Relaxed structures: Fm-3m TaC(100) on Pm-3m BaSnO3(100)

9 cells of TaC(100) on 5 of BaSnO3(100), with [01-1] along [012]; the film is strained by −2.5% and −2.5% in the plane and +0.8% along its normal. The learned potential PET-MAD placed the film on the substrate, for up to three pairs of terminations. DFT then relaxed up to 6 Å on each side of the interface, with the rest of the substrate held and the rest of the film rigid, and the same atoms of each slab alone.

The interface (25 Ba, 54 C, 75 O, 25 Sn and 54 Ta atoms), relaxed in r2SCAN+rVV10:
233
Lattice="4.1233 8.2465 0 -8.2465 4.1233 0 0 0 46.08" pbc="T T F"
O -2.065 2.06 6.751
O -6.188 6.183 6.751
O -2.065 6.183 6.751
O 2.059 6.183 6.751
O -2.065 10.307 6.751
Ba -8.245 4.122 6.875
Ba -4.122 4.122 6.875
Ba 0.001 4.122 6.875
Ba -4.122 8.245 6.875
Ba 0.001 8.245 6.875
Sn -2.063 2.059 8.79
O 0 2.06 8.811
O -6.184 4.122 8.811
O -2.061 4.122 8.811
Sn -6.186 6.183 8.79
O -4.123 6.183 8.811
Sn -2.063 6.183 8.79
O 0 6.183 8.811
Sn 2.061 6.183 8.79
O -6.184 8.245 8.811
O -2.061 8.245 8.811
O 2.062 8.245 8.811
O -4.123 10.307 8.811
Sn -2.063 10.306 8.79
O 0 10.307 8.811
O -2.063 2.062 10.86
Ba -4.126 4.12 10.889
Ba -0.003 4.12 10.889
O -6.186 6.185 10.86
O -2.063 6.185 10.86
O 2.061 6.185 10.86
Ba -4.126 8.244 10.889
Ba -0.002 8.244 10.889
Ba 4.121 8.244 10.889
O -2.063 10.309 10.86
O -4.123 2.062 12.924
Sn -2.062 2.062 12.924
O 0 2.062 12.924
O -6.185 4.123 12.924
O -2.062 4.123 12.924
O 2.062 4.123 12.924
Sn -6.185 6.185 12.924
O -4.123 6.185 12.924
Sn -2.062 6.185 12.924
O 0 6.185 12.924
Sn 2.062 6.185 12.924
O -2.062 8.247 12.924
O 2.062 8.246 12.924
O -4.123 10.308 12.924
Sn -2.062 10.308 12.924
Ba 0 0 14.985
O -2.062 2.062 14.985
Ba -4.123 4.123 14.985
Ba 0 4.123 14.985
O -6.185 6.185 14.985
O -2.062 6.185 14.985
O 2.062 6.185 14.985
Ba -4.123 8.246 14.985
Ba 0 8.246 14.985
O -2.062 10.308 14.985
O -4.123 2.062 17.047
Sn -2.062 2.062 17.047
O 0 2.062 17.047
O -6.185 4.123 17.047
O -2.062 4.123 17.047
O 2.062 4.123 17.047
Sn -6.185 6.185 17.047
O -4.123 6.185 17.047
Sn -2.062 6.185 17.047
O 0 6.185 17.047
Sn 2.062 6.185 17.047
O -2.062 8.247 17.047
O 2.062 8.246 17.047
O -4.123 10.308 17.047
Sn -2.062 10.308 17.047
Ba 0 0 19.108
O -2.062 2.062 19.108
Ba -4.123 4.123 19.108
Ba 0 4.123 19.108
O -6.185 6.185 19.108
O -2.062 6.185 19.108
O 2.062 6.185 19.108
Ba -4.123 8.246 19.108
Ba 0 8.246 19.108
O -2.062 10.308 19.108
O -0.012 2.102 21.14
O -4.111 6.144 21.14
Sn -6.185 6.185 21.118
O -4.081 2.099 21.217
Sn -2.052 2.069 21.176
O -6.179 4.098 21.166
O 2.056 4.149 21.166
O -0.042 6.148 21.217
Sn -2.071 6.177 21.176
Sn 2.024 6.205 21.193
O -2.02 8.226 21.175
O 2.02 8.267 21.175
O -4.123 10.308 21.231
Sn -2.024 10.288 21.193
O -2.062 4.123 21.276
O -6.185 6.185 23.093
Ba -4.07 8.24 23.071
Ba 4.07 8.253 23.071
Ba -4.157 4.057 23.217
Ba 0.034 4.189 23.217
O 1.783 6.33 23.293
O -1.783 10.163 23.293
O -1.915 2.075 23.447
O -2.208 6.172 23.446
Ba 0 8.246 23.509
O -4.123 10.308 24.566
O -6.412 4.251 24.744
O -5.957 8.118 24.745
Sn -6.184 6.185 25.108
Sn 2.306 5.947 25.315
Sn -2.306 10.546 25.315
Sn -1.666 2.086 25.497
Sn -2.457 6.16 25.497
O 0.289 2.661 25.824
O -2.061 4.123 25.805
O -4.411 5.585 25.823
O -0.609 6.806 25.9
O -3.167 8.07 25.883
O 3.167 8.423 25.883
O 0.61 9.687 25.9
Ta -3.427 8.249 27.841
Ta 3.428 8.243 27.841
C -6.868 4.8 27.934
Ta -0.628 6.873 27.913
C -5.501 7.569 27.933
Ta 0.628 9.619 27.912
C -4.123 10.308 27.944
C -1.404 2.069 27.971
Ta 0.684 2.756 28.014
C -4.133 3.44 28.015
Ta -2.061 4.123 28.045
C 0.011 4.806 28.015
Ta -4.806 5.49 28.014
C -2.719 6.177 27.971
C 1.373 7.566 28.041
C -1.372 8.927 28.041
Ta 2.064 5.502 28.12
Ta -2.063 10.99 28.12
Ta -1.384 2.029 30.241
C 0.658 2.758 30.183
C -2.062 4.124 30.217
C -4.78 5.487 30.184
C 2.077 5.504 30.246
Ta -2.738 6.22 30.241
C -0.694 6.849 30.188
C 3.441 8.233 30.18
C -3.441 8.259 30.179
C 0.696 9.642 30.187
C -2.077 10.991 30.246
Ta -4.141 3.421 30.272
Ta -6.859 4.848 30.251
Ta 0.02 4.82 30.272
Ta -5.511 7.523 30.252
Ta 1.335 7.587 30.295
Ta -1.335 8.908 30.296
Ta -4.122 10.306 30.26
Ta 0.723 2.732 32.402
Ta -2.06 4.122 32.423
Ta -4.846 5.517 32.402
Ta 2.038 5.488 32.432
Ta -0.665 6.91 32.44
Ta -3.425 8.226 32.441
Ta 3.426 8.27 32.441
Ta 0.665 9.586 32.44
Ta -2.035 10.999 32.432
C -1.377 2.072 32.498
C -4.108 3.445 32.519
C -6.887 4.786 32.511
C -0.015 4.805 32.519
C -2.746 6.173 32.497
C 1.405 7.548 32.533
C -5.481 7.582 32.512
C -1.404 8.944 32.534
C -4.123 10.309 32.502
Ta -1.374 2.061 34.724
C 0.688 2.748 34.724
Ta -4.123 3.435 34.724
C -2.061 4.123 34.724
Ta -6.872 4.81 34.724
Ta 0.001 4.81 34.724
C -4.81 5.497 34.724
C 2.062 5.497 34.724
Ta -2.748 6.184 34.724
C -0.687 6.872 34.724
Ta -5.497 7.559 34.724
Ta 1.375 7.559 34.724
C -3.436 8.246 34.724
C 3.437 8.246 34.724
Ta -1.374 8.933 34.724
C 0.688 9.62 34.724
Ta -4.123 10.307 34.724
C -2.061 10.995 34.724
Ta 0.687 2.749 36.911
Ta -2.062 4.124 36.911
Ta -4.811 5.498 36.911
Ta 2.061 5.498 36.911
Ta -0.688 6.873 36.911
Ta -3.437 8.247 36.911
Ta 3.436 8.247 36.911
Ta 0.687 9.621 36.911
Ta -2.062 10.996 36.911
C -1.376 2.061 36.992
C -4.125 3.435 36.992
C -6.874 4.81 36.992
C -0.002 4.81 36.992
C -2.75 6.184 36.992
C -5.499 7.558 36.992
C 1.373 7.558 36.992
C -1.376 8.933 36.992
C -4.125 10.307 36.992
Ta -1.372 2.064 39.065
Ta -4.121 3.439 39.065
Ta -6.869 4.813 39.065
Ta 0.003 4.813 39.065
Ta -2.746 6.188 39.065
Ta -5.495 7.562 39.065
Ta 1.377 7.562 39.065
Ta -1.372 8.937 39.065
Ta -4.12 10.311 39.065
C 0.69 2.751 39.314
C -2.059 4.125 39.314
C -4.808 5.499 39.314
C 2.065 5.499 39.314
C -0.684 6.874 39.314
C -3.433 8.248 39.314
C 3.439 8.248 39.314
C 0.69 9.623 39.314
C -2.059 10.997 39.314

The strained slab of Fm-3m TaC(100) alone (54 C and 54 Ta atoms), relaxed in r2SCAN+rVV10:
108
Lattice="4.1233 8.2465 0 -8.2465 4.1233 0 0 0 25.6" pbc="T T F"
C -1.373 2.054 7.104
C -4.122 3.429 7.104
C -6.871 4.803 7.104
C 0.001 4.803 7.104
C -2.748 6.178 7.104
C -5.496 7.552 7.104
C 1.376 7.552 7.104
C -1.373 8.926 7.104
C -4.122 10.301 7.104
Ta 0.689 2.741 7.335
Ta -2.06 4.116 7.334
Ta -4.809 5.49 7.335
Ta 2.063 5.49 7.334
Ta -0.686 6.865 7.335
Ta -3.435 8.239 7.335
Ta 3.437 8.239 7.335
Ta 0.689 9.613 7.335
Ta -2.06 10.988 7.334
C 0.689 2.74 9.397
C -2.061 4.116 9.396
C -4.81 5.491 9.397
C 2.063 5.49 9.396
C -0.687 6.866 9.397
C -3.435 8.238 9.397
C 3.436 8.24 9.397
C 0.689 9.612 9.397
C -2.061 10.988 9.396
Ta -1.374 2.056 9.527
Ta -4.122 3.428 9.527
Ta -6.871 4.802 9.527
Ta 0.001 4.803 9.527
Ta -2.747 6.176 9.527
Ta -5.497 7.554 9.527
Ta 1.376 7.55 9.527
Ta -1.374 8.928 9.527
Ta -4.122 10.301 9.527
Ta 0.689 2.745 11.64
Ta -2.059 4.118 11.639
Ta -4.808 5.491 11.64
Ta 2.064 5.492 11.639
Ta -0.685 6.866 11.64
Ta -3.434 8.242 11.64
Ta 3.439 8.24 11.64
Ta 0.689 9.617 11.64
Ta -2.059 10.99 11.639
C -1.372 2.056 11.732
C -4.121 3.431 11.733
C -6.87 4.806 11.732
C 0.002 4.806 11.733
C -2.747 6.18 11.732
C -5.495 7.553 11.732
C 1.377 7.555 11.732
C -1.372 8.928 11.732
C -4.121 10.303 11.733
Ta -1.373 2.054 13.921
C 0.689 2.741 13.921
Ta -4.122 3.429 13.921
C -2.06 4.116 13.921
Ta -6.871 4.803 13.921
Ta 0.001 4.803 13.921
C -4.809 5.49 13.921
C 2.063 5.49 13.921
Ta -2.748 6.178 13.921
C -0.686 6.865 13.921
Ta -5.496 7.552 13.921
Ta 1.376 7.552 13.921
C -3.435 8.239 13.921
C 3.437 8.239 13.921
Ta -1.373 8.926 13.921
C 0.689 9.614 13.921
Ta -4.122 10.301 13.921
C -2.06 10.988 13.921
Ta 0.688 2.742 16.107
Ta -2.061 4.117 16.107
Ta -4.81 5.491 16.107
Ta 2.062 5.491 16.107
Ta -0.687 6.866 16.107
Ta -3.436 8.24 16.107
Ta 3.436 8.24 16.107
Ta 0.688 9.615 16.107
Ta -2.061 10.989 16.107
C -1.375 2.054 16.189
C -4.124 3.428 16.189
C -6.873 4.803 16.189
C -0.001 4.803 16.189
C -2.75 6.177 16.189
C -5.499 7.552 16.189
C 1.374 7.552 16.189
C -1.375 8.926 16.189
C -4.124 10.3 16.189
Ta -1.371 2.058 18.262
Ta -4.12 3.432 18.262
Ta -6.869 4.806 18.262
Ta 0.003 4.806 18.262
Ta -2.745 6.181 18.262
Ta -5.494 7.555 18.262
Ta 1.378 7.555 18.262
Ta -1.371 8.93 18.262
Ta -4.12 10.304 18.262
C 0.691 2.744 18.511
C -2.058 4.118 18.511
C -4.807 5.493 18.511
C 2.065 5.493 18.511
C -0.684 6.867 18.511
C -3.432 8.242 18.511
C 3.44 8.242 18.511
C 0.691 9.616 18.511
C -2.058 10.99 18.511

The interface (25 Ba, 54 C, 75 O, 25 Sn and 54 Ta atoms), relaxed in r2SCAN+rVV10:
233
Lattice="4.1233 8.2465 0 -8.2465 4.1233 0 0 0 48" pbc="T T F"
Sn -2.063 2.06 7.474
O -0.001 2.059 7.455
O -6.182 4.122 7.455
O -2.059 4.122 7.455
Sn -6.187 6.184 7.474
O -4.124 6.182 7.455
Sn -2.063 6.184 7.474
O -0.001 6.182 7.455
Sn 2.06 6.184 7.474
O -6.182 8.245 7.455
O -2.059 8.245 7.455
O 2.064 8.245 7.455
O -4.124 10.306 7.455
Sn -2.063 10.307 7.474
O -0.001 10.306 7.455
Ba -4.125 4.12 9.446
Ba -0.002 4.12 9.446
Ba -4.125 8.243 9.446
Ba -0.002 8.243 9.446
Ba 4.122 8.243 9.446
O -2.062 2.061 9.5
O -6.185 6.184 9.5
O -2.062 6.184 9.5
O 2.062 6.184 9.5
O -2.062 10.307 9.5
O -4.123 2.061 11.556
Sn -2.061 2.06 11.562
O 0.001 2.061 11.556
O -6.183 4.122 11.557
O -2.059 4.122 11.557
Sn -6.184 6.183 11.562
O -4.123 6.184 11.556
Sn -2.061 6.183 11.562
O 0.001 6.184 11.556
Sn 2.062 6.183 11.562
O -6.183 8.245 11.557
O -2.059 8.245 11.557
O 2.064 8.245 11.557
O -4.122 10.308 11.556
Sn -2.061 10.306 11.562
Ba 0 0 13.616
O -2.062 2.062 13.616
Ba -4.123 4.123 13.616
Ba 0 4.123 13.616
O -6.185 6.185 13.616
O -2.062 6.185 13.616
O 2.062 6.185 13.616
Ba -4.123 8.246 13.616
Ba 0 8.246 13.616
O -2.062 10.308 13.616
O -4.123 2.062 15.678
Sn -2.062 2.062 15.678
O 0 2.062 15.678
O -6.185 4.123 15.678
O -2.062 4.123 15.678
O 2.062 4.123 15.678
Sn -6.185 6.185 15.678
O -4.123 6.185 15.678
Sn -2.062 6.185 15.678
O 0 6.185 15.678
Sn 2.062 6.185 15.678
O -2.062 8.247 15.678
O 2.062 8.246 15.678
O -4.123 10.308 15.678
Sn -2.062 10.308 15.678
Ba 0 0 17.74
O -2.062 2.062 17.74
Ba -4.123 4.123 17.74
Ba 0 4.123 17.74
O -6.185 6.185 17.74
O -2.062 6.185 17.74
O 2.062 6.185 17.74
Ba -4.123 8.246 17.74
Ba 0 8.246 17.74
O -2.062 10.308 17.74
O -4.123 2.062 19.801
Sn -2.062 2.062 19.801
O 0 2.062 19.801
O -6.185 4.123 19.801
O -2.062 4.123 19.801
O 2.062 4.123 19.801
Sn -6.185 6.185 19.801
O -4.123 6.185 19.801
Sn -2.062 6.185 19.801
O 0 6.185 19.801
Sn 2.062 6.185 19.801
O -2.062 8.247 19.801
O 2.062 8.246 19.801
O -4.123 10.308 19.801
Sn -2.062 10.308 19.801
Ba -0.024 0.023 21.836
Ba -4.1 4.146 21.835
Ba -4.147 8.222 21.836
Ba 0.024 8.223 21.835
O -2.059 10.311 21.842
O -2.126 2.041 21.872
Ba -0.001 4.122 21.862
O -6.165 6.12 21.872
O -2.082 6.245 21.871
O 2.122 6.205 21.871
O 0.001 2.035 23.838
O -2.087 4.119 23.84
O -0.004 6.207 23.841
O -6.163 8.248 23.838
Sn -2.061 10.305 23.836
Sn -2.07 2.063 23.944
Sn -6.188 6.176 23.943
O -4.124 6.181 23.917
Sn -2.06 6.189 23.941
Sn 2.067 6.181 23.941
O 2.06 8.247 23.918
O -6.162 4.059 24.083
O -2.085 8.302 24.064
O -4.064 10.33 24.067
O -0.06 10.283 24.081
Ba -0.042 0.115 25.945
Ba 0.001 4.114 25.919
Ba -3.997 4.166 25.947
O -2.014 6.133 25.949
O 2.018 6.139 25.947
O -6.239 6.232 25.949
Ba 0.028 8.119 25.944
Ba -4.242 8.217 25.942
O -2.007 2.117 25.952
O -2.092 10.224 26.788
Ta -2.093 10.22 28.637
C -0.032 4.029 29.032
C -1.402 1.262 29.12
C -4.16 2.658 29.093
C -6.909 4.027 29.088
C -2.799 5.397 29.118
C -5.515 6.784 29.135
C 1.334 6.793 29.131
C -1.404 8.158 29.095
C -4.153 9.522 29.089
Ta 0.667 1.968 29.36
Ta -2.094 3.326 29.353
Ta -4.851 4.722 29.377
Ta 2.029 4.729 29.362
Ta -0.736 6.091 29.356
Ta -3.462 7.46 29.373
Ta 3.396 7.456 29.371
Ta 0.659 8.845 29.378
C 0.667 1.934 31.419
C -2.129 3.328 31.415
C -4.838 4.735 31.429
C 2.061 4.728 31.42
C -0.733 6.124 31.416
C -3.477 7.445 31.427
C 3.383 7.471 31.426
C 0.673 8.832 31.43
C -2.095 10.214 31.367
Ta -1.383 1.32 31.528
Ta -4.236 2.631 31.533
Ta -6.884 3.95 31.534
Ta -0.035 4.029 31.518
Ta -2.741 5.377 31.527
Ta 1.315 6.737 31.529
Ta -5.571 6.802 31.53
Ta -1.432 8.23 31.533
Ta -4.078 9.549 31.534
Ta 0.65 1.984 33.642
Ta -2.077 3.344 33.64
Ta 2.01 4.712 33.644
Ta -0.719 6.071 33.642
C -1.414 1.266 33.735
C -4.142 2.658 33.741
C -6.911 4.043 33.74
C -0.033 4.028 33.744
Ta -4.854 4.696 33.654
C -2.796 5.407 33.735
C -5.519 6.772 33.737
C 1.345 6.79 33.737
Ta -3.459 7.483 33.653
Ta 3.421 7.453 33.653
C -1.403 8.136 33.741
Ta 0.634 8.848 33.654
C -4.172 9.52 33.741
Ta -2.097 10.213 33.692
Ta -1.408 1.28 35.939
C 0.653 1.967 35.939
Ta -4.157 2.654 35.939
C -2.095 3.342 35.939
Ta -6.906 4.029 35.939
Ta -0.034 4.029 35.939
C -4.844 4.716 35.939
C 2.028 4.716 35.939
Ta -2.783 5.403 35.939
C -0.721 6.09 35.939
Ta -5.532 6.778 35.939
Ta 1.341 6.778 35.939
C -3.47 7.465 35.939
C 3.402 7.465 35.939
Ta -1.408 8.152 35.939
C 0.653 8.839 35.939
Ta -4.157 9.527 35.939
C -2.095 10.214 35.939
Ta 0.653 1.968 38.125
Ta -2.096 3.343 38.125
Ta -4.845 4.717 38.125
Ta 2.027 4.717 38.125
Ta -0.722 6.091 38.125
Ta -3.471 7.466 38.125
Ta 3.401 7.466 38.125
Ta 0.653 8.84 38.125
Ta -2.096 10.215 38.125
C -1.41 1.28 38.206
C -4.159 2.654 38.206
C -6.908 4.029 38.206
C -0.036 4.029 38.206
C -2.785 5.403 38.206
C -5.534 6.777 38.206
C 1.339 6.777 38.206
C -1.41 8.152 38.206
C -4.159 9.526 38.206
Ta -1.406 1.283 40.28
Ta -4.155 2.658 40.28
Ta -6.904 4.032 40.28
Ta -0.031 4.032 40.28
Ta -2.78 5.407 40.28
Ta -5.529 6.781 40.28
Ta 1.343 6.781 40.28
Ta -1.406 8.155 40.28
Ta -4.155 9.53 40.28
C 0.656 1.97 40.529
C -2.093 3.344 40.529
C -4.842 4.718 40.529
C 2.03 4.718 40.529
C -0.719 6.093 40.529
C -3.467 7.467 40.529
C 3.405 7.467 40.529
C 0.656 8.842 40.529
C -2.093 10.216 40.529
